Relaxed structures from a DFT study of Ge on B's site in free-standing monolayer h-BN

They can include metastable forms and reference structures, such as a clean host or a free molecule. Learned potentials proposed many of the starting structures, and made any amorphous part.

A slab (B80GeN81, charge -1), relaxed in HSE06:
162
Lattice="22.4557 0 0 -11.2278 19.4472 0 0 0 16" pbc="T T F"
N 0 10.083 6.941
B -1.248 10.803 6.929
B 1.247 10.803 6.932
N -3.743 12.245 6.932
N -1.248 12.244 6.903
N 1.248 12.245 6.909
N 3.743 12.245 6.949
B -2.496 12.966 6.912
B 0 12.965 6.901
B 2.496 12.966 6.927
N -2.496 14.406 6.912
N 0 14.406 6.898
N 2.496 14.406 6.931
B -1.249 15.127 6.909
B 1.249 15.127 6.92
N -1.248 16.567 6.926
N 1.248 16.567 6.939
B 0 17.287 6.943
B 9.979 -0.001 6.994
B 12.477 -0.001 7.008
N 9.979 1.44 7.022
N 12.477 1.44 7.035
B 11.228 2.159 7.033
N 11.228 3.601 7.047
N -3.742 7.923 7.034
N -1.248 7.923 7.024
N 1.247 7.923 7.021
N 3.742 7.923 7.026
N 6.236 7.922 7.035
N 8.732 7.923 7.044
N 13.723 7.923 7.05
N 16.219 7.922 7.043
B -4.989 8.642 7.018
B -2.494 8.641 7.001
B 0 8.64 6.993
B 2.494 8.641 6.998
B 4.988 8.642 7.014
B 7.484 8.644 7.035
B 14.972 8.644 7.038
N -4.99 10.084 6.981
N -2.495 10.083 6.95
N 2.495 10.083 6.954
N 4.99 10.084 6.987
N 7.485 10.085 7.032
N 14.97 10.085 7.026
B -6.238 10.806 7
B -3.743 10.804 6.952
B 3.743 10.804 6.961
B 6.238 10.806 7.01
N -6.238 12.245 6.998
N 6.238 12.245 7.018
B -4.992 12.967 6.966
B 4.992 12.967 6.989
N -4.991 14.406 6.977
N 4.991 14.406 7.009
B -3.746 15.128 6.952
B 3.745 15.128 6.981
N -3.744 16.567 6.976
N 3.743 16.567 7.01
B -2.498 17.287 6.962
B 2.498 17.287 6.988
N -2.496 18.727 6.995
N 0 18.727 6.972
N 2.496 18.727 7.021
B 7.481 -0.001 7.062
B 14.975 -0.001 7.098
N 7.482 1.44 7.094
N 14.974 1.44 7.129
B 8.727 2.159 7.06
B 13.728 2.159 7.083
N 8.731 3.601 7.069
N 13.725 3.601 7.09
B 7.479 4.318 7.101
B 9.978 4.32 7.053
B 12.477 4.32 7.063
B 14.976 4.318 7.125
N 2.496 5.764 7.143
N 4.988 5.76 7.115
N 7.484 5.761 7.074
N 9.98 5.762 7.051
N 12.476 5.762 7.059
N 14.972 5.761 7.093
N 17.467 5.76 7.136
B -3.74 6.48 7.109
B -1.246 6.479 7.114
B 1.246 6.479 7.107
B 3.739 6.48 7.093
B 6.233 6.479 7.073
B 8.73 6.482 7.054
B 11.228 6.482 7.051
B 13.725 6.482 7.065
B 16.223 6.479 7.09
N 11.228 7.924 7.051
B 9.98 8.646 7.053
B 12.476 8.646 7.054
N 9.98 10.086 7.071
N 12.475 10.086 7.069
B 8.733 10.81 7.068
B 11.228 10.811 7.098
B 13.722 10.81 7.061
N 8.734 12.248 7.107
N 13.722 12.248 7.094
B -7.487 12.969 7.063
B 7.486 12.969 7.084
N -7.484 14.404 7.104
N 7.484 14.404 7.132
B -6.241 15.129 7.061
B 6.241 15.129 7.095
N -6.237 16.566 7.111
B -4.995 17.288 7.06
B 4.994 17.288 7.1
N -4.989 18.727 7.104
N 4.988 18.727 7.146
B 6.227 2.157 7.182
B 16.228 2.157 7.218
N 6.236 3.6 7.164
N 16.22 3.6 7.196
B 4.981 4.315 7.194
B 17.474 4.315 7.222
N -2.496 5.765 7.158
N 0 5.765 7.164
N 11.228 12.247 7.159
B 9.982 12.976 7.187
B 12.474 12.976 7.179
B -8.732 15.129 7.244
N 6.236 16.565 7.151
B -6.24 19.444 7.246
N 4.988 1.44 7.292
N 17.467 1.44 7.331
N 3.742 3.6 7.307
N 18.714 3.6 7.336
B -2.492 4.322 7.296
B 0 4.321 7.323
B 2.492 4.321 7.277
N 9.981 14.407 7.299
N 12.475 14.407 7.288
B 8.731 15.129 7.267
B -7.486 17.287 7.277
B 7.486 17.287 7.312
B 6.239 19.444 7.287
B 3.728 2.151 7.43
N -1.254 3.618 7.402
N 1.254 3.618 7.39
B 11.228 15.143 7.424
N -8.722 16.552 7.355
N 8.722 16.552 7.381
N -7.468 18.724 7.356
N 7.468 18.724 7.394
B 18.728 2.152 7.462
N 2.505 1.444 7.681
N 19.953 1.445 7.706
B -1.236 2.192 7.724
B 1.238 2.191 7.712
N 11.229 16.555 7.676
B -9.946 17.279 7.692
B 9.949 17.279 7.706
B -8.709 19.421 7.694
B 8.712 19.421 7.721
N 0.003 1.593 8.033
N -9.843 18.647 8.014
N 9.849 18.647 8.03
Ge -11.219 19.44 9.102

A slab (B80GeN81, charge -2, net moment 1 μB), relaxed in r2SCAN+rVV10:
162
Lattice="22.4948 0 0 -11.2474 19.4811 0 0 0 16" pbc="T T F"
Ge 0.001 -0.001 6.911
N 0 1.595 7.986
N -9.865 18.683 7.988
N 9.866 18.683 7.987
N 2.509 1.448 8.317
N 19.987 1.448 8.314
B -1.239 2.195 8.298
B 1.239 2.195 8.3
N 11.248 16.584 8.317
B -9.966 17.31 8.301
B 9.966 17.31 8.3
B -8.726 19.456 8.301
B 8.727 19.456 8.299
B 3.735 2.156 8.565
B 18.76 2.156 8.561
N -1.256 3.623 8.626
N 1.256 3.623 8.627
B 11.248 15.169 8.564
N -8.738 16.582 8.63
N 8.738 16.582 8.629
N -7.482 18.757 8.631
N 7.482 18.757 8.628
N 4.998 1.443 8.695
N 17.497 1.443 8.69
N 3.749 3.606 8.693
N 18.747 3.606 8.689
B -2.496 4.329 8.731
B 0 4.328 8.702
B 2.496 4.328 8.734
N 9.998 14.431 8.693
N 12.497 14.431 8.693
B -8.747 15.155 8.735
B 8.747 15.155 8.735
B -7.499 17.317 8.705
B 7.5 17.317 8.703
B -6.251 19.478 8.737
B 6.251 19.478 8.733
B 6.239 2.161 8.804
B 16.256 2.161 8.799
N 6.247 3.607 8.825
N 16.248 3.607 8.82
B 4.991 4.322 8.803
B 17.504 4.322 8.797
N 11.248 12.268 8.822
B 9.999 12.998 8.801
B 12.496 12.998 8.801
B 7.494 -0.001 8.916
B 15.001 -0.001 8.912
N 7.495 1.442 8.887
N 15 1.442 8.883
B 8.743 2.162 8.924
B 13.752 2.162 8.921
N 8.747 3.607 8.916
N 11.248 3.607 8.945
N 13.748 3.607 8.913
B 7.493 4.326 8.888
B 9.996 4.327 8.935
B 12.499 4.327 8.933
B 15.002 4.326 8.883
N -2.5 5.774 8.865
N 0 5.774 8.859
N 2.5 5.774 8.869
N 4.997 5.77 8.885
N 7.497 5.771 8.916
N 9.997 5.772 8.936
N 12.498 5.772 8.934
N 14.998 5.771 8.911
N 17.498 5.77 8.879
B -3.746 6.491 8.908
B -1.248 6.489 8.908
B 1.248 6.489 8.909
B 3.746 6.491 8.913
B 6.244 6.49 8.923
B 8.746 6.493 8.934
B 11.248 6.494 8.937
B 13.749 6.493 8.931
B 16.251 6.49 8.917
N 8.748 7.937 8.944
N 11.248 7.937 8.935
N 13.747 7.937 8.941
B 9.997 8.66 8.933
B 12.498 8.66 8.932
N 9.998 10.103 8.914
N 12.497 10.103 8.913
B 8.749 10.828 8.922
B 11.248 10.829 8.885
B 13.746 10.828 8.92
N 8.749 12.269 8.884
N 13.746 12.269 8.883
B -7.499 12.991 8.912
B 7.499 12.991 8.913
N -7.497 14.429 8.87
N 7.497 14.429 8.87
B -6.251 15.155 8.912
B 6.252 15.155 8.912
N -6.247 16.594 8.863
N 6.247 16.594 8.862
B -5.003 17.317 8.914
B 5.003 17.317 8.912
N -4.997 18.759 8.872
N 4.997 18.759 8.869
B 9.996 -0.001 8.989
B 12.499 -0.001 8.988
N 9.997 1.443 8.963
N 12.498 1.443 8.961
B 11.248 2.163 8.959
N -3.749 7.936 8.974
N -1.25 7.936 8.99
N 1.25 7.936 8.991
N 3.749 7.936 8.979
N 6.248 7.936 8.961
N 16.247 7.936 8.956
B -4.997 8.657 8.982
B -2.498 8.656 9.006
B 0 8.655 9.017
B 2.499 8.656 9.009
B 4.998 8.657 8.986
B 7.497 8.659 8.958
B 14.998 8.659 8.953
N -4.999 10.101 9.009
N -2.499 10.101 9.046
N 2.5 10.101 9.049
N 4.999 10.101 9.013
N 7.499 10.102 8.961
N 14.996 10.102 8.958
B -6.249 10.824 8.983
B -3.749 10.823 9.037
B 3.749 10.823 9.04
B 6.249 10.824 8.987
N -6.249 12.266 8.977
N -3.749 12.266 9.048
N 6.249 12.266 8.98
B -5 12.989 9.009
B 5.001 12.989 9.011
N -4.999 14.431 8.994
N 5 14.431 8.994
B -3.752 15.153 9.021
B 3.752 15.153 9.021
N -3.75 16.595 8.996
N 3.75 16.595 8.994
B -2.502 17.317 9.013
B 0 17.317 9.043
B 2.502 17.317 9.012
N -2.5 18.759 8.982
N 0 18.76 9.015
N 2.5 18.76 8.98
N 0 10.1 9.061
B -1.25 10.822 9.067
B 1.25 10.822 9.068
N -1.25 12.266 9.085
N 1.25 12.266 9.085
N 3.75 12.266 9.05
B -2.5 12.988 9.069
B 0 12.987 9.089
B 2.501 12.988 9.07
N -2.5 14.431 9.064
N 0 14.431 9.087
N 2.5 14.431 9.064
B -1.251 15.152 9.071
B 1.251 15.152 9.071
N -1.25 16.595 9.052
N 1.25 16.595 9.052

A slab (B80GeN81, net moment 1 μB), relaxed in HSE06:
162
Lattice="22.4557 0 0 -11.2278 19.4472 0 0 0 16" pbc="T T F"
B 9.981 0.001 7.147
B 12.475 0.001 7.129
N 12.476 1.441 7.147
B -4.991 8.643 7.147
B -2.495 8.643 7.141
B 0.001 8.643 7.141
B 2.496 8.643 7.143
N -4.99 10.083 7.128
N -2.495 10.083 7.103
N 0.001 10.083 7.093
N 2.496 10.083 7.097
N 4.991 10.083 7.119
B -3.743 10.804 7.11
B -1.247 10.804 7.086
B 1.248 10.803 7.081
B 3.744 10.803 7.097
B 6.239 10.803 7.136
N -3.743 12.244 7.107
N -1.247 12.244 7.069
N 1.248 12.244 7.06
N 3.744 12.244 7.083
N 6.238 12.243 7.142
B -4.99 12.964 7.147
B -2.495 12.965 7.088
B 0 12.965 7.06
B 2.496 12.965 7.068
B 4.991 12.964 7.116
N -2.495 14.406 7.097
N 0 14.406 7.06
N 2.496 14.406 7.07
N 4.991 14.405 7.134
B -3.742 15.126 7.147
B -1.247 15.126 7.082
B 1.248 15.126 7.067
B 3.744 15.126 7.108
N -1.247 16.567 7.098
N 1.248 16.567 7.08
N 3.743 16.566 7.131
B -2.495 17.287 7.145
B 0 17.287 7.095
B 2.495 17.287 7.112
N 0 18.728 7.115
N 2.494 18.728 7.135
B 7.489 0.001 7.243
B 14.968 0.001 7.197
N 9.98 1.441 7.165
N 14.972 1.441 7.219
B 8.732 2.161 7.21
B 11.228 2.161 7.156
B 13.725 2.161 7.18
N 8.733 3.601 7.209
N 11.228 3.602 7.163
N 13.724 3.601 7.183
B 7.485 4.321 7.244
B 9.98 4.321 7.179
B 12.476 4.322 7.167
B 14.971 4.321 7.213
N 7.486 5.761 7.211
N 9.981 5.762 7.173
N 12.476 5.762 7.164
N 14.971 5.762 7.187
N 17.466 5.761 7.236
B -3.745 6.485 7.223
B 3.746 6.485 7.241
B 6.238 6.481 7.212
B 8.733 6.482 7.182
B 11.228 6.482 7.165
B 13.723 6.482 7.168
B 16.219 6.481 7.191
N -3.743 7.924 7.161
N -1.247 7.923 7.167
N 1.249 7.923 7.17
N 3.744 7.923 7.169
N 6.238 7.922 7.169
N 8.733 7.923 7.169
N 11.228 7.923 7.168
N 13.723 7.923 7.163
N 16.218 7.922 7.159
B 4.992 8.643 7.15
B 7.486 8.643 7.162
B 9.981 8.643 7.174
B 12.476 8.643 7.173
B 14.971 8.643 7.159
N 7.487 10.084 7.156
N 9.981 10.084 7.193
N 12.475 10.084 7.196
N 14.97 10.084 7.164
B -6.238 10.803 7.151
B 8.734 10.805 7.19
B 11.228 10.804 7.224
B 13.722 10.805 7.2
N -6.237 12.243 7.169
N 8.735 12.245 7.231
N 13.722 12.245 7.248
B -7.484 12.961 7.234
B 7.485 12.961 7.207
N -4.99 14.405 7.175
B 6.237 15.123 7.218
N -3.742 16.566 7.175
B 4.988 17.286 7.215
N -2.494 18.728 7.17
N 4.984 18.727 7.249
N 7.484 1.441 7.262
B 6.237 2.161 7.347
B 16.22 2.161 7.302
N 6.239 3.602 7.318
N 16.218 3.601 7.278
B 4.991 4.32 7.347
B 17.466 4.32 7.312
N -2.498 5.768 7.28
N 0 5.767 7.315
N 2.499 5.768 7.298
N 4.991 5.76 7.262
B -1.248 6.485 7.251
B 1.249 6.485 7.259
N 11.228 12.244 7.291
B 9.982 12.965 7.314
B 12.475 12.965 7.325
N -7.482 14.399 7.293
N 7.483 14.4 7.257
B -6.235 15.123 7.262
N -6.233 16.563 7.325
N 6.234 16.564 7.275
B -4.987 17.286 7.265
N -4.983 18.727 7.302
B 5.006 0 7.44
B 17.451 0 7.389
N 17.464 1.442 7.42
N 18.711 3.602 7.432
B -2.503 4.334 7.413
B 2.503 4.335 7.436
N 9.981 14.403 7.432
N 12.475 14.403 7.446
B -8.725 15.112 7.425
B 8.726 15.112 7.397
B 7.473 17.279 7.444
N 4.992 1.442 7.469
N -1.259 3.629 7.546
N 3.745 3.602 7.467
B 0 4.336 7.479
N 8.715 16.542 7.524
B -7.473 17.279 7.488
N 7.456 18.723 7.52
B 3.744 2.161 7.593
B 18.712 2.161 7.554
N 1.259 3.629 7.56
B 11.227 15.124 7.565
N -8.715 16.542 7.557
N -7.455 18.723 7.566
N 2.505 1.447 7.845
N 19.948 1.446 7.814
N 11.226 16.553 7.822
B 9.934 17.239 7.842
B 8.669 19.432 7.838
B -1.268 2.222 7.852
B 1.265 2.222 7.867
B -9.938 17.239 7.86
B -8.671 19.432 7.871
N -0.003 1.632 8.17
N -9.817 18.629 8.175
N 9.81 18.63 8.154
Ge 11.219 19.444 8.94

A slab (B80GeN81, charge -1), relaxed in HSE06:
162
Lattice="22.4557 0 0 -11.2278 19.4472 0 0 0 16" pbc="T T F"
N -1.248 12.244 6.946
N 1.248 12.244 6.946
B 0 12.965 6.943
N 0 14.405 6.946
B 9.979 -0.001 7.042
N -1.248 7.923 7.018
N 1.247 7.923 7.011
N 3.743 7.923 7.033
B -2.494 8.641 7.014
B 0 8.64 6.994
B 2.494 8.641 7.003
B 4.989 8.642 7.039
N -4.99 10.084 7.027
N -2.495 10.084 6.981
N 0 10.083 6.961
N 2.495 10.084 6.974
N 4.99 10.084 7.017
B -3.743 10.804 6.993
B -1.248 10.803 6.96
B 1.247 10.803 6.958
B 3.743 10.804 6.988
B 6.238 10.805 7.044
N -6.238 12.244 7.042
N -3.743 12.244 6.978
N 3.743 12.245 6.978
N 6.237 12.244 7.043
B -4.992 12.966 7.007
B -2.496 12.965 6.958
B 2.496 12.965 6.961
B 4.992 12.967 7.012
N -4.99 14.405 7.009
N -2.495 14.405 6.958
N 2.495 14.405 6.965
N 4.99 14.405 7.021
B -3.745 15.127 6.988
B -1.248 15.126 6.957
B 1.248 15.126 6.962
B 3.745 15.127 7.001
N -3.743 16.566 7.006
N -1.248 16.566 6.974
N 1.248 16.566 6.981
N 3.743 16.566 7.024
B -2.497 17.287 7.002
B 0 17.287 6.99
B 2.497 17.287 7.017
N -2.495 18.727 7.033
N 0 18.727 7.022
B 7.481 -0.001 7.084
B 12.477 -0.001 7.052
B 14.974 -0.001 7.109
N 7.483 1.44 7.118
N 9.979 1.44 7.075
N 12.476 1.44 7.086
N 14.973 1.44 7.145
B 8.728 2.159 7.104
B 11.228 2.159 7.091
B 13.727 2.159 7.123
N 8.732 3.601 7.122
N 11.228 3.601 7.115
N 13.724 3.601 7.141
B 7.48 4.319 7.138
B 9.979 4.32 7.12
B 12.477 4.32 7.13
N -2.496 5.764 7.128
N 0 5.764 7.118
N 2.496 5.764 7.111
N 4.988 5.76 7.119
N 7.484 5.761 7.12
N 9.98 5.762 7.126
N 12.476 5.762 7.135
N 14.971 5.762 7.143
N 17.467 5.76 7.145
B -3.74 6.48 7.106
B -1.247 6.478 7.085
B 1.246 6.478 7.076
B 3.74 6.479 7.086
B 6.234 6.479 7.102
B 8.731 6.482 7.118
B 11.228 6.482 7.131
B 13.725 6.482 7.133
B 16.222 6.479 7.125
N -3.743 7.923 7.05
N 6.237 7.922 7.071
N 8.732 7.923 7.109
N 11.228 7.923 7.131
N 13.723 7.923 7.122
N 16.219 7.922 7.09
B -4.989 8.642 7.055
B 7.484 8.644 7.085
B 9.98 8.645 7.123
B 12.476 8.645 7.129
B 14.972 8.644 7.099
N 7.485 10.085 7.077
N 9.98 10.085 7.131
N 12.475 10.085 7.134
N 14.97 10.084 7.085
B -6.238 10.805 7.05
B 8.733 10.809 7.112
B 13.722 10.809 7.116
N 8.734 12.247 7.133
N 13.722 12.247 7.132
B -7.486 12.968 7.095
B 7.486 12.968 7.099
N -7.484 14.403 7.116
N 7.484 14.403 7.127
B -6.241 15.129 7.074
B 6.241 15.129 7.089
N -6.236 16.565 7.109
N 6.236 16.565 7.13
B -4.995 17.287 7.07
B 4.994 17.287 7.093
N -4.988 18.727 7.107
N 2.495 18.727 7.051
N 4.988 18.727 7.134
B 6.228 2.157 7.187
B 16.228 2.157 7.217
N 6.236 3.6 7.176
N 16.219 3.6 7.206
B 2.491 4.32 7.233
B 4.982 4.315 7.188
B 14.975 4.319 7.163
B 17.474 4.315 7.216
B 11.228 10.81 7.151
N 11.228 12.246 7.192
B 9.982 12.975 7.204
B 12.474 12.975 7.202
B -8.732 15.129 7.238
B 8.732 15.129 7.248
B -6.24 19.445 7.229
N 4.988 1.44 7.273
N 17.468 1.44 7.303
N -1.254 3.616 7.339
N 1.254 3.616 7.329
N 3.741 3.599 7.275
N 18.714 3.6 7.3
B -2.492 4.321 7.251
B 0 4.319 7.264
N 9.981 14.407 7.291
N 12.475 14.407 7.287
N -8.723 16.554 7.328
N 8.723 16.553 7.342
B -7.487 17.288 7.255
B 7.487 17.287 7.275
N -7.47 18.725 7.323
N 7.47 18.725 7.347
B 6.24 19.445 7.256
B 3.727 2.151 7.396
B 18.729 2.152 7.421
B 11.228 15.144 7.409
N 2.503 1.444 7.634
N 11.229 16.558 7.643
N 19.955 1.444 7.652
B -1.235 2.191 7.666
B 1.237 2.191 7.656
B -9.947 17.281 7.658
B 9.949 17.281 7.666
B -8.711 19.422 7.653
B 8.713 19.422 7.67
N 0.002 1.595 7.979
N 9.849 18.65 7.985
N -9.845 18.65 7.974
Ge 0.006 0 9.057

A slab (B80GeN81, charge +1), relaxed in rev-vdW-DF2:
162
Lattice="22.5838 0 0 -11.2919 19.5581 0 0 0 16" pbc="T T F"
N -2.51 10.142 7.34
N 0 10.142 7.34
N 2.51 10.142 7.339
N 5.02 10.141 7.349
B -3.765 10.865 7.34
B -1.255 10.867 7.329
B 1.255 10.867 7.329
B 3.765 10.865 7.339
N -3.764 12.313 7.34
N -1.255 12.314 7.316
N 1.255 12.314 7.317
N 3.764 12.313 7.34
B -2.509 13.038 7.329
B 0 13.039 7.314
B 2.509 13.038 7.33
N -2.509 14.487 7.339
N 0 14.488 7.317
N 2.509 14.487 7.341
B -1.254 15.212 7.329
B 1.253 15.212 7.33
N -1.254 16.661 7.339
N 1.254 16.661 7.341
B 0 17.386 7.34
B 10.041 0.003 7.367
B 12.543 0.003 7.369
N 10.038 1.451 7.374
N 12.546 1.451 7.376
B 8.786 2.177 7.408
B 11.292 2.176 7.369
B 13.797 2.177 7.411
N 8.784 3.623 7.4
N 11.292 3.623 7.368
N 13.8 3.623 7.403
B 7.533 4.349 7.431
B 10.039 4.348 7.374
B 12.545 4.348 7.376
B 15.05 4.349 7.435
N 7.53 5.795 7.4
N 10.038 5.795 7.367
N 12.546 5.795 7.369
N 15.054 5.795 7.404
B 6.278 6.521 7.408
B 8.785 6.52 7.374
B 11.292 6.519 7.364
B 13.799 6.52 7.376
B 16.305 6.521 7.411
N -3.768 7.972 7.393
N -1.256 7.972 7.413
N 1.256 7.972 7.412
N 3.767 7.972 7.39
N 6.275 7.968 7.373
N 8.784 7.967 7.367
N 11.292 7.967 7.368
N 13.8 7.967 7.369
N 16.308 7.968 7.376
B -2.513 8.697 7.378
B 0 8.697 7.386
B 2.512 8.697 7.377
B 5.023 8.694 7.367
B 7.53 8.691 7.368
B 10.038 8.69 7.375
B 12.546 8.69 7.376
B 15.053 8.691 7.369
B 17.561 8.694 7.369
N -5.02 10.14 7.35
N 7.529 10.14 7.374
N 10.038 10.139 7.402
N 12.546 10.139 7.402
N 15.054 10.14 7.375
B 6.274 10.861 7.368
B 8.784 10.86 7.41
B 11.292 10.859 7.433
B 13.8 10.86 7.41
B 16.31 10.861 7.368
N -6.272 12.309 7.391
N 6.272 12.309 7.392
B -5.017 13.034 7.377
B 5.017 13.034 7.379
N -5.016 14.484 7.412
N 5.016 14.484 7.415
B -3.76 15.209 7.385
B 3.76 15.209 7.388
N -3.76 16.66 7.412
N 3.76 16.66 7.416
B -2.504 17.386 7.377
B 2.504 17.386 7.38
N -2.504 18.835 7.39
N 0 18.835 7.35
N 2.504 18.835 7.394
B 7.543 0.003 7.457
B 15.041 0.003 7.462
N 7.53 1.451 7.463
N 15.053 1.451 7.468
B 6.283 2.179 7.546
N 6.277 3.624 7.507
N 16.307 3.624 7.512
B 5.029 4.352 7.546
N -2.518 5.81 7.537
N 2.518 5.81 7.534
N 5.022 5.796 7.463
N 17.562 5.796 7.468
B -1.26 6.533 7.509
B 1.26 6.533 7.508
B 3.774 6.53 7.458
B 18.809 6.53 7.461
N 8.783 12.311 7.466
N 11.292 12.31 7.51
N 13.8 12.311 7.465
B 7.523 13.024 7.46
B 10.037 13.027 7.549
B 12.546 13.027 7.548
B 15.06 13.024 7.459
N -7.519 14.473 7.535
N 7.519 14.473 7.538
B -6.264 15.2 7.507
B 6.264 15.2 7.511
B -5.004 17.382 7.507
B 5.004 17.382 7.512
N -5.002 18.834 7.533
N 5.001 18.834 7.539
B 16.3 2.179 7.551
B 17.555 4.352 7.551
N 0 5.81 7.585
N -6.261 16.653 7.584
N 6.26 16.653 7.588
B 5.061 0.004 7.68
B 17.523 0.004 7.686
N 5.027 1.453 7.684
N 17.556 1.453 7.69
N 3.772 3.627 7.685
N 18.812 3.627 7.689
B 2.534 4.381 7.681
B 20.05 4.381 7.684
N 10.036 14.478 7.688
N 12.547 14.478 7.687
B 8.765 15.173 7.685
B 13.819 15.173 7.682
B 3.786 2.186 7.812
B 18.798 2.186 7.816
B 0 4.386 7.772
B 11.292 15.187 7.814
B -7.493 17.365 7.77
B 7.493 17.365 7.775
N -7.471 18.826 7.849
N -1.276 3.675 7.852
N 1.276 3.675 7.85
N -8.747 16.616 7.85
N 8.747 16.616 7.854
N 7.471 18.826 7.854
N 2.527 1.459 8.082
N 20.057 1.459 8.086
B -1.313 2.28 8.137
B 1.313 2.28 8.136
N 11.292 16.64 8.084
B -9.974 17.281 8.136
B 9.974 17.281 8.138
B -8.661 19.555 8.135
B 8.661 19.555 8.139
N 0 1.707 8.437
N -9.813 18.705 8.437
N 9.814 18.705 8.439
Ge 0 0 8.686

A slab (B80GeN81, net moment 1 μB), relaxed in rev-vdW-DF2:
162
Lattice="22.5838 0 0 -11.2919 19.5581 0 0 0 16" pbc="T T F"
N -1.255 12.314 7.038
N 1.255 12.314 7.038
B 0 13.039 7.034
N 0 14.488 7.037
B 10.038 0.001 7.121
B 12.546 0.001 7.121
N 10.037 1.45 7.136
N 12.547 1.449 7.136
B 11.292 2.174 7.133
N 11.292 3.622 7.137
B 10.037 4.346 7.146
B 12.547 4.346 7.146
N 10.037 5.795 7.139
N 12.547 5.795 7.139
B 8.782 6.519 7.146
B 11.292 6.519 7.135
B 13.801 6.519 7.146
N -3.765 7.969 7.138
N -1.255 7.968 7.141
N 1.255 7.968 7.141
N 3.765 7.969 7.138
N 6.274 7.967 7.136
N 8.783 7.968 7.137
N 11.292 7.968 7.139
N 13.801 7.968 7.138
N 16.31 7.967 7.137
B -5.02 8.692 7.121
B -2.51 8.692 7.114
B 0 8.692 7.112
B 2.51 8.692 7.113
B 5.02 8.692 7.121
B 7.528 8.692 7.133
B 10.037 8.693 7.146
B 12.546 8.693 7.146
B 15.055 8.692 7.134
N -5.019 10.141 7.098
N -2.51 10.141 7.072
N 0 10.14 7.064
N 2.51 10.141 7.072
N 5.019 10.141 7.097
N 7.529 10.141 7.136
N 15.055 10.141 7.137
B -6.274 10.865 7.121
B -3.765 10.865 7.077
B -1.255 10.865 7.054
B 1.255 10.865 7.054
B 3.765 10.865 7.077
B 6.274 10.865 7.121
N -6.273 12.313 7.138
N -3.765 12.314 7.072
N 3.765 12.314 7.072
N 6.273 12.313 7.138
B -5.019 13.038 7.113
B -2.51 13.039 7.054
B 2.51 13.039 7.054
B 5.019 13.038 7.114
N -5.019 14.487 7.14
N -2.51 14.488 7.063
N 2.51 14.488 7.064
N 5.019 14.487 7.141
B -3.764 15.212 7.112
B -1.255 15.212 7.054
B 1.255 15.212 7.054
B 3.764 15.212 7.112
N -3.764 16.661 7.14
N -1.255 16.661 7.071
N 1.255 16.661 7.072
N 3.764 16.661 7.141
B -2.509 17.386 7.113
B 0 17.386 7.077
B 2.509 17.386 7.114
N -2.508 18.835 7.137
N 0 18.835 7.097
N 2.508 18.835 7.138
B 7.531 0.001 7.206
B 15.053 0.001 7.207
N 7.527 1.45 7.224
N 15.057 1.45 7.225
B 8.781 2.174 7.174
B 13.802 2.174 7.175
N 8.782 3.622 7.172
N 13.802 3.622 7.173
B 7.527 4.346 7.204
B 15.056 4.346 7.205
N 5.019 5.793 7.224
N 7.528 5.794 7.172
N 15.056 5.794 7.173
N 17.565 5.793 7.225
B -3.766 6.522 7.207
B -1.256 6.522 7.231
B 1.256 6.522 7.231
B 3.766 6.522 7.206
B 6.273 6.518 7.174
B 16.311 6.518 7.175
N 10.038 10.142 7.172
N 12.546 10.142 7.172
B 8.784 10.866 7.175
B 11.292 10.866 7.204
B 13.8 10.866 7.175
N 8.784 12.315 7.225
N 13.8 12.315 7.225
B -7.527 13.036 7.207
B 7.527 13.036 7.207
B -6.272 15.21 7.23
B 6.272 15.21 7.231
B -5.016 17.385 7.23
B 5.016 17.385 7.231
B 6.272 2.174 7.308
B 16.311 2.174 7.31
N 6.274 3.622 7.277
N 16.31 3.622 7.279
B 5.019 4.345 7.308
B 17.565 4.345 7.31
N -2.513 5.801 7.267
N 0 5.8 7.294
N 2.513 5.801 7.266
N 11.292 12.314 7.278
B 10.038 13.039 7.309
B 12.545 13.039 7.309
N -7.525 14.482 7.266
N 7.525 14.482 7.267
N -6.269 16.658 7.293
N 6.269 16.658 7.294
N -5.012 18.834 7.266
N 5.012 18.834 7.267
B 5.034 0.001 7.405
B 17.55 0.001 7.406
N 5.021 1.451 7.432
N 17.563 1.451 7.434
N 3.767 3.623 7.432
N 18.817 3.623 7.434
B -2.517 4.359 7.406
B 2.517 4.359 7.405
N 10.038 14.485 7.433
N 12.546 14.485 7.433
B -8.775 15.198 7.405
B 8.775 15.198 7.406
N -1.266 3.649 7.537
N 1.266 3.649 7.537
B 0 4.361 7.461
N -8.765 16.637 7.536
N 8.765 16.637 7.537
B -7.515 17.378 7.46
B 7.515 17.378 7.461
N -7.498 18.83 7.536
N 7.498 18.83 7.537
B 3.766 2.174 7.561
B 18.818 2.174 7.562
B 11.292 15.209 7.561
N 2.522 1.456 7.819
N 20.062 1.456 7.819
B -1.274 2.234 7.847
B 1.274 2.234 7.847
N 11.292 16.646 7.819
B -9.994 17.338 7.846
B 9.994 17.338 7.847
B -8.72 19.544 7.846
B 8.72 19.544 7.847
N 0 1.639 8.15
N -9.872 18.739 8.149
N 9.872 18.738 8.15
Ge 0 0 8.966
